Relaxed point defects in Ag2GeTe2Se (Cmc21)

Each is one defect in a periodic cell, named by the atoms that it adds and removes. Nearby atoms may have rearranged, and its site needn't be the most stable one. Unless it was free, the lattice is the bulk crystal's, which may come from another functional.

Ga in place of one Ge atom (Ag32GaGe15Se16Te32, charge -1), relaxed in r2SCAN:
96
Lattice="0 -15.0724 0 -13.2563 -7.5362 0 0 -7.5362 -14.122" pbc="T T T"
Ag -11.222 -28.848 -14.088
Ag -8.671 -25.105 -14.104
Ag -4.582 -25.058 -14.098
Ag -11.218 -21.321 -14.115
Ag -2.041 -21.338 -14.102
Ag -4.585 -17.555 -14.088
Se -13.253 -25.236 -11.654
Se -6.641 -21.504 -11.653
Se -6.621 -13.96 -11.647
Se -0.008 -10.176 -11.64
Te -11.117 -21.203 -11.366
Te -2.137 -21.196 -11.365
Te -8.741 -17.452 -11.366
Te -11.119 -13.691 -11.354
Te -2.122 -13.655 -11.377
Te -8.756 -24.99 -11.348
Te -4.492 -17.476 -11.34
Te -4.506 -9.949 -11.349
Ga -13.25 -27.508 -10.669
Ge -6.622 -23.753 -10.664
Ge -13.247 -19.962 -10.667
Ge -6.616 -16.211 -10.665
Ag -11.226 -23.87 -10.599
Ag -4.59 -20.152 -10.59
Ag -8.638 -20.105 -10.578
Ag -11.221 -16.342 -10.592
Ag -2.024 -16.323 -10.623
Ag -8.679 -12.591 -10.623
Ag -2.044 -8.769 -10.62
Ag -4.597 -12.608 -10.549
Se -13.25 -19.944 -8.123
Se -6.608 -16.185 -8.117
Se -13.247 -12.396 -8.116
Se -6.633 -8.652 -8.115
Te -2.12 -16.459 -7.861
Te -8.763 -12.712 -7.863
Te -2.119 -8.913 -7.861
Te -11.143 -23.986 -7.838
Te -8.765 -20.229 -7.83
Te -4.5 -20.245 -7.836
Te -11.141 -16.439 -7.834
Te -4.498 -12.692 -7.8
Ge -6.63 -21.468 -7.135
Ge -0.002 -17.724 -7.147
Ag -8.664 -17.55 -7.088
Ag -4.574 -17.571 -7.064
Ge -6.634 -13.93 -7.134
Ag -2.006 -13.811 -7.053
Ge 0 -10.158 -7.134
Ag -8.68 -10.049 -7.086
Ag -4.585 -9.998 -7.061
Ag -2 -6.252 -7.069
Ag -11.243 -21.324 -7.031
Ag -11.245 -13.764 -7.035
Se -6.636 -13.957 -4.581
Se -0.004 -10.188 -4.579
Se -6.631 -6.421 -4.582
Se -0.003 -2.658 -4.599
Te -11.135 -21.213 -4.283
Te -4.502 -17.453 -4.308
Te -8.749 -17.425 -4.325
Te -11.125 -13.69 -4.287
Te -2.111 -13.648 -4.3
Te -8.747 -9.895 -4.324
Te -4.499 -9.911 -4.306
Te -2.123 -6.132 -4.309
Ag -2.033 -16.322 -3.57
Ge -6.622 -16.201 -3.59
Ge -13.251 -12.437 -3.598
Ge -6.622 -8.664 -3.59
Ag -8.66 -20.085 -3.548
Ge -13.247 -19.948 -3.543
Ag -11.229 -16.365 -3.517
Ag -8.662 -12.552 -3.537
Ag -4.599 -12.579 -3.528
Ag -11.226 -8.819 -3.535
Ag -2.026 -8.801 -3.534
Ag -4.596 -5.044 -3.52
Se -6.632 -16.184 -1.044
Se -13.251 -12.414 -1.048
Se -0.001 -12.408 -1.01
Se -6.613 -8.648 -1.044
Te -8.755 -20.228 -0.794
Te -11.137 -16.458 -0.768
Te -2.121 -16.457 -0.812
Te -8.757 -12.676 -0.782
Te -4.51 -12.688 -0.776
Te -11.144 -8.914 -0.78
Te -2.125 -8.927 -0.785
Te -4.512 -5.136 -0.764
Ge -6.633 -13.921 -0.074
Ge -6.629 -6.386 -0.07
Ge -0.004 -2.621 -0.069
Ge 0 -10.147 -0.006
Ag -8.671 -10.003 -0.001
Ag -2.041 -6.26 -0.013

One Ag vacancy (Ag23Ge12Se12Te24), relaxed in r2SCAN+rVV10:
71
Lattice="13.1631 0 0 0 0 14.0459 -19.7446 -11.2172 -21.0688" pbc="T T T"
Se -13.141 -10.114 -18.612
Te -8.686 -9.798 -18.382
Se -6.562 -8.574 -15.119
Te -15.294 -8.901 -14.885
Te -11.023 -8.905 -14.814
Ge -13.17 -10.114 -14.124
Ag -4.586 -10.04 -14.106
Ag -8.522 -9.976 -14.025
Se -13.211 -10.104 -11.577
Se -6.563 -6.343 -11.569
Te -4.474 -9.797 -11.373
Te -8.699 -9.79 -11.299
Te -2.088 -6.139 -11.323
Te 2.139 -6.096 -11.321
Ag -11.202 -8.74 -10.539
Ge -6.57 -8.575 -10.547
Ag -15.214 -8.755 -10.386
Se -6.314 -8.618 -8.063
Se -0.058 -4.89 -8.074
Te -10.984 -8.918 -7.809
Te -8.697 -5.17 -7.82
Te -4.433 -5.124 -7.779
Te -15.416 -9.145 -7.686
Ge -13.139 -10.113 -7.118
Ag -8.392 -9.914 -7.082
Ag -2.043 -6.459 -7.105
Ge -6.558 -6.389 -7.115
Ag 1.976 -6.261 -7.061
Te -4.53 -9.692 -4.711
Se -6.609 -6.333 -4.576
Se 0.071 -2.618 -4.575
Te -2.087 -6.149 -4.337
Te 2.137 -6.104 -4.318
Te 4.428 -2.304 -4.278
Te 8.737 -2.328 -4.288
Ag -15.304 -8.867 -3.586
Ge -6.542 -8.589 -3.62
Ag -4.528 -5.009 -3.578
Ge 0.009 -4.877 -3.613
Ag -11.14 -8.744 -3.502
Ag -8.606 -4.95 -3.516
Se 0.021 -4.845 -1.08
Se 6.607 -1.158 -1.043
Te -8.695 -5.118 -0.775
Te -4.426 -5.148 -0.821
Te -2.097 -1.377 -0.779
Te 2.062 -1.129 -0.634
Ge -6.557 -6.342 -0.066
Ge 0.056 -2.589 -0.103
Ag 4.445 -2.432 -0.088
Ag -1.969 -6.265 -0.02
Ag 2.005 -6.247 -0.017
Ag 8.632 -2.517 -0.004
Se 0.088 -2.634 2.443
Te 4.472 -2.313 2.691
Te 8.759 -2.349 2.733
Ge 0.015 -4.864 3.434
Ge 6.615 -1.136 3.418
Ag 2.068 -0.984 3.392
Ag -4.524 -5 3.526
Ag -8.581 -4.944 3.493
Ag -1.91 -1.228 3.464
Se 6.578 -1.135 5.966
Te 2.127 -1.446 6.122
Te -2.109 -1.386 6.208
Ge 0.003 -2.631 6.931
Ag 4.56 -2.518 7.033
Ag 8.599 -2.473 7.026
Ag -1.93 -1.228 10.529
Ge 6.592 -1.132 10.473
Ag 1.991 -1.167 10.685

One Te vacancy (Ag16Ge8Se8Te15), loosely relaxed in r2SCAN+rVV10:
47
Lattice="0 -7.4781 7.0229 0 -7.4781 -7.0229 13.1631 0 0" pbc="T T T"
Se 6.662 -6.403 -4.589
Se 13.04 -10.088 -4.549
Te 4.544 -9.808 -4.446
Te 8.745 -9.802 -4.266
Te 11.131 -5.862 -4.211
Ge 0.445 -5.074 -3.733
Ge 6.616 -8.605 -3.56
Ag 11.12 -8.494 -3.539
Ag 8.575 -4.925 -3.479
Ag 2.077 -9.369 -3.425
Ag 5.281 -4.627 -3.301
Se 12.997 -4.831 -1.125
Se 13.033 -12.309 -0.997
Se 6.608 -8.609 -1.027
Te 8.674 -12.66 -0.807
Te 11.054 -8.864 -0.801
Te 2.106 -8.823 -0.794
Te 4.34 -5.296 -0.846
Te 8.678 -5.159 -0.762
Te 11.027 -1.399 -0.791
Ag 1.968 -13.811 -0.68
Te 2.145 -1.537 -0.676
Te 4.399 -12.539 -0.644
Ag 4.699 -2.671 -0.156
Ge 6.54 -13.835 -0.085
Ge 6.532 -6.366 -0.077
Ge 13.104 -2.693 -0.072
Ge 13.155 -10.066 0.018
Ag 8.638 -10.024 -0.049
Ag 1.736 -6.19 -0.002
Ag 8.585 -2.507 0.025
Ag 11.082 -13.785 0.134
Ag 4.555 -9.857 0.052
Ag 11.141 -6.271 0.105
Se 0.073 -10.133 2.48
Se 6.502 -6.299 2.462
Te 8.68 -9.784 2.683
Te 2.08 -5.997 2.71
Te 4.399 -9.726 2.783
Te 10.995 -6.139 2.827
Ge 6.573 -8.531 3.405
Ag 11.184 -8.83 3.486
Ag 8.547 -4.959 3.492
Ge 13.082 -4.834 3.48
Ag 1.914 -8.586 3.633
Ag 4.524 -4.886 3.624
Se 6.594 -8.574 5.941

Te in place of one Se atom (Ag16Ge8Se7Te17, charge -2), loosely relaxed in r2SCAN+rVV10:
48
Lattice="0 -7.4781 7.0229 0 -7.4781 -7.0229 13.1631 0 0" pbc="T T T"
Se 13.147 -10.06 -4.553
Se 6.597 -6.291 -4.487
Te 2.143 -6.005 -4.404
Te 11.025 -6.018 -4.416
Te 8.783 -9.733 -4.05
Te 4.385 -9.791 -4.031
Ag 4.572 -4.759 -3.653
Ge 13.16 -4.848 -3.656
Ag 8.644 -4.699 -3.677
Ag 1.904 -8.554 -3.467
Ge 6.569 -8.538 -3.546
Ag 11.279 -8.536 -3.426
Se 0.048 -12.35 -1.077
Se 6.611 -8.476 -1.077
Te 0.018 -5.057 -0.955
Te 8.781 -5.096 -0.972
Te 8.642 -12.824 -0.92
Te 4.387 -5.057 -0.942
Te 2.129 -1.438 -0.861
Te 4.57 -12.772 -0.842
Te 2.214 -9.056 -0.784
Te 10.999 -9.034 -0.753
Te 11.037 -1.42 -0.793
Se 6.589 -1.428 -0.454
Ge 6.574 -6.164 -0.237
Ag 2.074 -13.763 -0.091
Ag 11.177 -13.708 -0.116
Ag 8.476 -10.228 -0.076
Ge 0.021 -10.134 -0.056
Ag 4.771 -10.142 -0.014
Ag 2.22 -6.458 0.046
Ge 0.005 -2.586 -0.036
Ge 6.603 -14.09 0.062
Ag 10.989 -6.41 0.08
Ag 8.796 -2.674 0.273
Ag 4.375 -2.606 0.284
Se 6.578 -6.264 2.137
Se 0.007 -10.073 2.47
Te 8.564 -9.583 2.598
Te 4.623 -9.619 2.682
Te 2.138 -6.07 2.763
Te 11.011 -6.143 2.821
Ag 8.503 -4.958 3.334
Ag 2.123 -8.798 3.412
Ag 4.688 -5.024 3.424
Ge 13.144 -4.856 3.401
Ag 11.049 -8.881 3.484
Ge 6.603 -8.189 3.824

Te in place of one Se atom (Ag16Ge8Se7Te17, charge -3, atomic moments summing to 0.7 μB), loosely relaxed in r2SCAN+rVV10:
48
Lattice="0 -7.4781 7.0229 0 -7.4781 -7.0229 13.1631 0 0" pbc="T T T"
Se 6.594 -6.313 -4.533
Te 10.999 -6.067 -4.296
Te 2.188 -6.023 -4.276
Te 4.331 -9.735 -3.974
Te 8.855 -9.649 -3.955
Ag 4.639 -4.707 -3.667
Ag 8.605 -4.674 -3.74
Ge -0.001 -4.865 -3.632
Ge 6.571 -8.549 -3.547
Ag 1.715 -8.571 -3.371
Ag 11.545 -8.576 -3.337
Te 8.593 -12.862 -1.059
Se 6.606 -8.441 -1.077
Te 8.763 -5.069 -0.985
Te 0.002 -4.976 -0.965
Te 4.585 -12.841 -0.931
Te 4.393 -5.027 -0.937
Te 2.17 -1.373 -0.94
Te 10.961 -1.376 -0.86
Se 0.019 -12.484 -0.703
Te 2.21 -9.16 -0.737
Te 10.997 -9.148 -0.73
Se 6.602 -1.486 -0.45
Ge 6.572 -6.14 -0.212
Ag 8.36 -10.333 -0.08
Ag 2.214 -6.497 -0.073
Ge 13.158 -2.446 -0.145
Ge 6.608 -14.147 0.017
Ag 2.181 -13.763 0.03
Ag 10.986 -13.714 -0.005
Ag 4.881 -10.267 -0.03
Ag 10.957 -6.476 -0.031
Ge 0.017 -10.236 0.055
Ag 4.304 -2.584 0.347
Ag 8.851 -2.704 0.399
Se 6.585 -6.153 2.158
Se 0.027 -2.585 2.283
Se 0.008 -10.082 2.543
Te 8.552 -9.552 2.544
Te 4.647 -9.58 2.616
Te 2.057 -6.052 2.664
Te 11.115 -6.121 2.717
Ag 8.682 -4.915 3.135
Ag 2.156 -8.732 3.335
Ag 4.524 -5.013 3.315
Ag 11.022 -8.809 3.432
Ge 13.159 -4.73 3.58
Ge 6.615 -8.178 3.802

One Se vacancy (Ag16Ge8Se7Te16), relaxed in r2SCAN+rVV10:
47
Lattice="0 -7.4781 7.0229 0 -7.4781 -7.0229 13.1631 0 0" pbc="T T T"
Se 0.003 -9.994 -4.588
Se 6.577 -6.323 -4.555
Te 8.716 -9.717 -4.361
Te 2.023 -5.98 -4.358
Te 4.454 -9.762 -4.338
Te 11.132 -5.978 -4.245
Ag 2.026 -8.589 -3.631
Ge 6.578 -8.556 -3.593
Ag 11.173 -8.607 -3.592
Ag 4.485 -4.987 -3.633
Ag 8.654 -4.923 -3.638
Ge 0.038 -4.698 -3.139
Se 13.152 -12.32 -1.051
Se 6.572 -8.573 -1.054
Se 6.592 -1.143 -1.064
Te 2.134 -9.026 -0.922
Te 11.027 -9.008 -0.889
Te 4.438 -5.098 -0.861
Te 8.699 -5.123 -0.875
Te 4.464 -12.655 -0.832
Te 8.713 -12.692 -0.786
Te 2.038 -1.437 -0.753
Te 11.156 -1.424 -0.687
Ge 6.569 -13.874 -0.077
Ag 1.991 -13.734 -0.053
Ge 6.562 -6.319 -0.107
Ge 0.011 -3.014 -0.146
Ag 4.518 -2.46 -0.07
Ag 8.668 -2.488 -0.084
Ge 0 -10.101 0.006
Ag 4.606 -10.029 0.001
Ag 8.552 -10.042 -0.032
Ag 11.208 -13.718 0.065
Ag 2.448 -6.637 0.234
Ag 10.679 -6.628 0.277
Se 13.136 -10.086 2.447
Se 6.608 -6.334 2.434
Te 4.419 -9.779 2.727
Te 8.743 -9.727 2.689
Te 2.124 -6.002 2.828
Te 11.021 -6.009 2.869
Ge 6.574 -8.587 3.405
Ag 1.925 -8.682 3.546
Ag 4.638 -4.906 3.458
Ag 8.543 -4.831 3.524
Ge 13.157 -4.706 3.455
Ag 11.22 -8.671 3.617

One Se vacancy (Ag16Ge8Se7Te16, charge -1, atomic moments summing to 0.7 μB), relaxed in r2SCAN+rVV10:
47
Lattice="0 -7.4781 7.0229 0 -7.4781 -7.0229 13.1631 0 0" pbc="T T T"
Se 13.159 -10.018 -4.589
Se 6.586 -6.309 -4.555
Te 2.015 -5.9 -4.378
Te 4.446 -9.736 -4.323
Te 8.73 -9.701 -4.346
Te 11.155 -5.903 -4.258
Ag 1.986 -8.516 -3.675
Ge 6.582 -8.544 -3.599
Ag 11.205 -8.538 -3.631
Ag 4.491 -5.016 -3.581
Ag 8.661 -4.934 -3.602
Ge 0.043 -4.612 -3.133
Se 6.577 -8.587 -1.055
Se 6.589 -1.139 -1.058
Se 13.14 -12.336 -1.043
Te 2.115 -9.04 -0.964
Te 11.05 -8.988 -0.917
Te 4.439 -12.66 -0.795
Te 8.732 -12.699 -0.752
Te 4.441 -5.102 -0.818
Te 8.688 -5.121 -0.846
Te 1.997 -1.54 -0.787
Te 11.189 -1.526 -0.721
Ge 0.008 -3.219 -0.164
Ge 6.566 -13.864 -0.079
Ag 1.96 -13.839 -0.073
Ge 6.561 -6.334 -0.093
Ag 8.679 -2.465 -0.069
Ag 4.501 -2.441 -0.055
Ge 13.158 -10.118 0
Ag 4.59 -10.009 0.009
Ag 8.585 -10.027 -0.041
Ag 11.223 -13.829 0.055
Ag 2.421 -6.667 0.218
Ag 10.712 -6.616 0.264
Se 13.144 -10.023 2.438
Se 6.608 -6.302 2.446
Te 4.439 -9.798 2.741
Te 8.712 -9.736 2.692
Te 2.122 -5.971 2.808
Te 11.027 -5.997 2.864
Ge 6.564 -8.557 3.412
Ag 1.977 -8.645 3.518
Ag 4.629 -4.884 3.495
Ge 13.156 -4.691 3.47
Ag 11.171 -8.665 3.589
Ag 8.562 -4.818 3.554

Se in place of one Te atom (Ag16Ge8Se9Te15, charge +2), relaxed in r2SCAN+rVV10:
48
Lattice="0 -7.4781 7.0229 0 -7.4781 -7.0229 13.1631 0 0" pbc="T T T"
Se 7.052 -6.472 -4.622
Te 11.293 -6.147 -4.567
Se 12.922 -10.106 -4.453
Te 8.592 -9.99 -4.363
Te 4.409 -9.732 -4.309
Se 0.793 -6.256 -4.234
Ag 1.913 -8.685 -3.758
Ag 10.835 -8.665 -3.534
Ge 6.581 -8.614 -3.548
Ag 5.344 -4.88 -3.516
Ag 8.397 -4.534 -3.318
Ge 12.736 -4.236 -3.299
Se 0.066 -12.34 -1.074
Te 2.182 -8.9 -1.016
Se 6.563 -8.633 -1.017
Te 4.498 -5.114 -0.931
Te 8.623 -12.578 -0.827
Te 11.002 -8.797 -0.815
Te 8.791 -5.273 -0.758
Se 0.124 -4.885 -0.836
Te 11.007 -1.551 -0.816
Te 2.066 -1.342 -0.641
Te 4.321 -12.673 -0.537
Ag 11.068 -13.793 -0.344
Ge 0 -10.032 -0.278
Ge 6.549 -13.856 -0.053
Ge 6.56 -6.388 -0.089
Ag 8.488 -2.593 -0.09
Ag 4.53 -9.974 0.023
Ag 8.613 -9.975 0.01
Ag 2.18 -6.365 -0.044
Ag 4.55 -2.518 -0.019
Ge 13.151 -2.671 0.09
Ag 11.268 -6.239 0.191
Ag 1.949 -13.756 0.43
Se 0.553 -10.001 2.103
Se 6.407 -6.339 2.445
Te 2.176 -5.876 2.644
Te 8.85 -9.55 2.698
Te 4.454 -9.858 2.764
Te 11.058 -6.343 2.916
Ge 6.582 -8.565 3.406
Ag 8.547 -5.152 3.447
Ge 13.113 -4.905 3.468
Ag 11.789 -9.019 3.604
Ag 2.188 -8.416 3.667
Ag 4.542 -4.82 3.778
Se 6.541 -8.584 5.944

Se in place of one Te atom (Ag16Ge8Se9Te15, charge -2), loosely relaxed in r2SCAN+rVV10:
48
Lattice="0 -7.4781 7.0229 0 -7.4781 -7.0229 13.1631 0 0" pbc="T T T"
Se 0.088 -10.073 -4.584
Te 8.635 -9.626 -4.419
Se 2.014 -5.942 -4.36
Te 4.531 -9.642 -4.325
Te 11.081 -6.102 -4.341
Se 6.547 -6.031 -3.963
Ge 0.05 -4.879 -3.669
Ag 11.176 -8.777 -3.593
Ag 2.088 -8.476 -3.638
Ge 6.592 -8.33 -3.464
Ag 4.25 -4.877 -3.314
Ag 8.826 -4.839 -3.301
Se 0.028 -4.875 -1.135
Te 8.561 -12.863 -0.954
Se 0.02 -12.356 -1.021
Se 6.6 -8.655 -0.988
Te 2.118 -8.927 -0.919
Te 4.614 -12.817 -0.793
Te 11.033 -8.909 -0.85
Te 2.114 -1.371 -0.763
Te 11.016 -1.387 -0.777
Te 4.378 -5.155 -0.588
Te 8.773 -5.2 -0.566
Ag 8.647 -10.27 -0.196
Ag 4.556 -10.171 -0.188
Ag 8.472 -2.479 -0.17
Ag 11.029 -13.619 -0.078
Ge 0 -10.103 -0.115
Ge 6.56 -6.404 -0.053
Ge 13.148 -2.634 -0.127
Ag 4.647 -2.451 -0.06
Ag 2.152 -13.642 0.017
Ag 1.913 -6.362 0.029
Ag 11.304 -6.336 0.054
Ge 6.615 -14.271 0.292
Se 0.024 -10.084 2.441
Se 6.535 -6.478 2.417
Te 4.328 -9.885 2.527
Te 8.771 -9.855 2.514
Te 2.17 -5.998 2.735
Te 11.028 -5.979 2.757
Ge 6.541 -8.812 3.245
Ag 8.472 -4.8 3.373
Ag 11.135 -8.668 3.494
Ag 2.043 -8.635 3.52
Ge 0.027 -4.815 3.459
Ag 4.666 -4.821 3.527
Se 6.536 -8.719 5.609

Se in place of one Te atom (Ag16Ge8Se9Te15, charge -4), loosely relaxed in r2SCAN+rVV10:
48
Lattice="0 -7.4781 7.0229 0 -7.4781 -7.0229 13.1631 0 0" pbc="T T T"
Se 6.601 -6.464 -4.595
Te 8.753 -9.913 -4.518
Te 4.344 -9.909 -4.446
Te 10.986 -5.997 -3.938
Ge 6.56 -8.804 -3.786
Ag 1.987 -8.5 -3.83
Se 2.162 -5.855 -3.844
Ag 11.137 -8.764 -3.585
Ge 0.071 -4.833 -3.505
Ag 4.803 -4.755 -3.454
Ag 8.386 -4.687 -3.473
Se 6.591 -8.737 -1.415
Te 2.027 -9.042 -1.01
Se 0.057 -4.743 -1.026
Te 10.981 -1.315 -0.995
Se 6.552 -1.202 -0.98
Te 2.179 -1.308 -0.928
Te 11.12 -9.037 -0.789
Te 4.586 -5.403 -0.805
Te 8.59 -5.401 -0.826
Te 8.738 -12.662 -0.626
Te 4.347 -12.67 -0.473
Se 0.098 -12.694 -0.43
Ag 4.577 -9.903 -0.216
Ag 4.47 -2.765 -0.161
Ag 8.708 -2.746 -0.247
Ge 13.149 -2.433 -0.212
Ag 8.538 -9.95 -0.133
Ag 2.094 -6.407 -0.121
Ag 11.138 -6.272 -0.135
Ge 6.561 -13.884 -0.039
Ge 0.036 -10.378 0.009
Ge 6.596 -6.808 0.324
Ag 11.05 -13.893 0.382
Ag 2.141 -14.037 0.669
Se 13.15 -2.442 2.168
Se 0.091 -10.082 2.505
Te 4.521 -9.678 2.579
Te 8.642 -9.594 2.62
Te 1.951 -5.864 2.593
Te 11.187 -5.903 2.615
Se 6.498 -6.061 3.085
Ag 11.226 -8.533 3.311
Ag 2.115 -8.461 3.365
Ge 6.546 -8.369 3.551
Ag 8.86 -4.965 3.633
Ag 4.204 -4.936 3.807
Ge 13.148 -4.472 3.779

Se in place of one Te atom (Ag16Ge8Se9Te15, charge -3, atomic moments summing to 0.7 μB), loosely relaxed in r2SCAN+rVV10:
48
Lattice="0 -7.4781 7.0229 0 -7.4781 -7.0229 13.1631 0 0" pbc="T T T"
Se 6.587 -6.306 -4.828
Te 8.597 -9.749 -4.399
Te 4.49 -9.732 -4.305
Te 11.027 -6.154 -4.017
Ag 2.032 -8.521 -3.888
Se 2.132 -5.878 -3.939
Ag 11.107 -8.949 -3.596
Ge 0.046 -4.867 -3.559
Ag 8.475 -4.931 -3.588
Ag 4.791 -4.961 -3.493
Ge 6.569 -8.397 -3.408
Te 2.019 -9.101 -1.067
Se 0.052 -4.761 -1.084
Te 8.724 -12.624 -0.976
Te 4.332 -12.643 -0.855
Te 10.963 -1.366 -0.918
Te 2.209 -1.342 -0.88
Te 11.115 -9.091 -0.814
Te 4.463 -5.32 -0.799
Te 8.685 -5.342 -0.835
Se 6.606 -8.811 -0.659
Se 0.055 -12.699 -0.4
Ge 6.546 -13.736 -0.23
Ag 1.959 -6.518 -0.151
Ge 13.162 -2.457 -0.205
Ag 11.263 -6.391 -0.142
Ag 8.597 -2.674 -0.107
Ge 0.033 -10.384 0.012
Ag 4.383 -10.03 0.05
Ge 6.572 -6.533 0.042
Ag 4.575 -2.657 -0.013
Ag 8.751 -10.138 0.189
Ag 10.919 -13.822 0.256
Ag 2.23 -13.941 0.53
Se 0.02 -2.474 2.159
Se 0.054 -10.098 2.504
Se 6.522 -6.343 2.541
Te 1.971 -5.898 2.523
Te 11.193 -5.909 2.569
Te 4.366 -9.822 2.789
Te 8.755 -9.721 2.881
Ag 8.736 -4.946 3.286
Ge 6.524 -8.611 3.448
Ag 11.346 -8.466 3.428
Ag 1.96 -8.434 3.447
Ag 4.373 -4.922 3.417
Ge 0.015 -4.49 3.754
Se 6.553 -8.584 5.948

Se in place of one Te atom (Ag16Ge8Se9Te15, charge +1, atomic moments summing to 0.7 μB), loosely relaxed in r2SCAN+rVV10:
48
Lattice="0 -7.4781 7.0229 0 -7.4781 -7.0229 13.1631 0 0" pbc="T T T"
Se 7.062 -6.467 -4.614
Te 11.352 -6.233 -4.643
Se 12.996 -10.1 -4.439
Te 8.589 -10.008 -4.357
Te 4.421 -9.685 -4.351
Se 0.808 -6.209 -4.255
Ag 1.946 -8.578 -3.784
Ag 10.847 -8.708 -3.556
Ge 6.597 -8.615 -3.547
Ag 5.35 -4.859 -3.523
Ag 8.411 -4.518 -3.356
Ge 12.634 -4.251 -3.218
Se 0.075 -12.296 -1.07
Te 2.207 -8.853 -1.056
Se 6.577 -8.643 -1.014
Te 4.498 -5.134 -0.944
Te 8.637 -12.582 -0.811
Te 11.023 -8.776 -0.833
Te 8.78 -5.255 -0.782
Te 11.016 -1.613 -0.808
Se 0.138 -4.973 -0.711
Te 2.048 -1.393 -0.656
Te 4.334 -12.673 -0.536
Ag 11.1 -13.837 -0.426
Ge 0.039 -9.974 -0.27
Ge 6.555 -13.848 -0.05
Ge 6.568 -6.387 -0.106
Ag 8.465 -2.578 -0.083
Ag 4.506 -9.967 0.006
Ag 8.658 -9.971 0.008
Ag 4.554 -2.533 -0.049
Ag 2.228 -6.384 0.059
Ge 13.152 -2.743 0.113
Ag 11.219 -6.242 0.236
Ag 1.938 -13.784 0.378
Se 0.445 -10.035 2.099
Se 6.378 -6.327 2.43
Te 8.846 -9.513 2.697
Te 4.445 -9.854 2.755
Te 2.204 -5.943 2.751
Te 11.052 -6.268 2.957
Ge 6.565 -8.554 3.388
Ag 8.507 -5.158 3.463
Ge 13.149 -4.884 3.484
Ag 11.747 -8.93 3.589
Ag 2.077 -8.536 3.649
Ag 4.542 -4.745 3.776
Se 6.533 -8.572 5.931

Se in place of one Te atom (Ag16Ge8Se9Te15, charge +3, atomic moments summing to 0.7 μB), loosely relaxed in r2SCAN+rVV10:
48
Lattice="0 -7.4781 7.0229 0 -7.4781 -7.0229 13.1631 0 0" pbc="T T T"
Se 7.073 -6.488 -4.606
Te 11.265 -6.132 -4.564
Se 12.924 -10.126 -4.443
Te 8.61 -10.013 -4.398
Te 4.441 -9.741 -4.346
Se 0.734 -6.277 -4.207
Ag 1.945 -8.702 -3.82
Ag 5.287 -4.925 -3.58
Ag 10.813 -8.662 -3.548
Ge 6.622 -8.637 -3.539
Ag 8.4 -4.529 -3.318
Ge 12.717 -4.208 -3.318
Se 0.104 -12.328 -1.056
Te 2.17 -8.816 -1.049
Se 6.579 -8.631 -1.01
Te 4.439 -5.17 -0.999
Te 8.623 -12.553 -0.873
Se 0.112 -4.86 -0.861
Te 11.01 -8.785 -0.832
Te 11.021 -1.506 -0.82
Te 8.78 -5.24 -0.737
Te 2.1 -1.366 -0.559
Te 4.322 -12.676 -0.46
Ag 11.054 -13.741 -0.341
Ge 0.013 -10.014 -0.289
Ge 6.546 -6.368 -0.108
Ag 8.479 -2.536 -0.137
Ge 6.585 -13.859 -0.046
Ag 8.64 -9.96 0.018
Ag 4.474 -9.948 -0.047
Ag 4.609 -2.626 -0.036
Ag 2.135 -6.326 0.06
Ge 13.132 -2.671 0.11
Ag 11.273 -6.235 0.187
Ag 1.98 -13.762 0.494
Se 0.594 -10.015 2.088
Se 6.343 -6.347 2.428
Te 4.427 -9.893 2.714
Te 8.861 -9.541 2.705
Te 2.208 -5.929 2.735
Te 11.077 -6.353 2.905
Ge 6.562 -8.579 3.366
Ag 8.527 -5.196 3.393
Ge 13.13 -4.915 3.489
Ag 11.866 -9.004 3.627
Ag 2.194 -8.485 3.765
Ag 4.52 -4.751 3.873
Se 6.497 -8.566 5.912

Ag in place of one Ge atom (Ag17Ge7Se8Te16, charge -3), loosely relaxed in r2SCAN+rVV10:
48
Lattice="0 -7.4781 7.0229 0 -7.4781 -7.0229 13.1631 0 0" pbc="T T T"
Se 6.369 -6.424 -4.653
Se 13.133 -10.007 -4.457
Te 4.503 -9.874 -4.365
Te 8.677 -9.783 -4.433
Te 2.17 -6.126 -4.373
Te 10.999 -5.934 -4.308
Ag 8.458 -5.275 -3.658
Ag 2.104 -8.697 -3.564
Ge 6.576 -8.6 -3.586
Ag 11.047 -8.546 -3.631
Ag 4.437 -4.973 -3.456
Ag 0.1 -4.703 -3.4
Se 13.15 -12.275 -0.969
Se 6.568 -8.669 -0.96
Te 11.037 -8.842 -0.877
Te 8.698 -5.263 -0.911
Te 2.094 -1.484 -0.862
Te 4.466 -12.685 -0.805
Te 8.762 -12.593 -0.823
Te 2.13 -8.872 -0.838
Se 0.013 -4.899 -0.819
Te 11.107 -1.452 -0.825
Te 4.434 -5.187 -0.726
Ag 8.67 -2.616 -0.156
Ge 6.642 -13.827 -0.127
Ge 6.576 -6.414 -0.072
Ag 4.593 -2.49 -0.09
Ag 1.972 -13.804 -0.034
Ag 4.518 -10.054 0.028
Ge 13.146 -9.988 0.021
Ge 0.014 -2.727 0.042
Ag 11.151 -13.811 0.05
Ag 8.656 -9.959 0.065
Ag 11.143 -6.265 0.092
Ag 1.993 -6.32 0.154
Se 13.145 -9.886 2.387
Se 6.66 -6.39 2.438
Te 8.693 -9.992 2.805
Te 4.421 -9.823 2.773
Te 11.012 -5.996 2.816
Te 2.159 -5.896 2.85
Ag 11.073 -8.683 3.422
Ag 1.994 -8.576 3.406
Ge 6.602 -8.645 3.402
Ag 4.755 -4.95 3.534
Ag 8.537 -4.866 3.508
Ge 13.137 -4.753 3.55
Se 6.635 -8.594 5.932
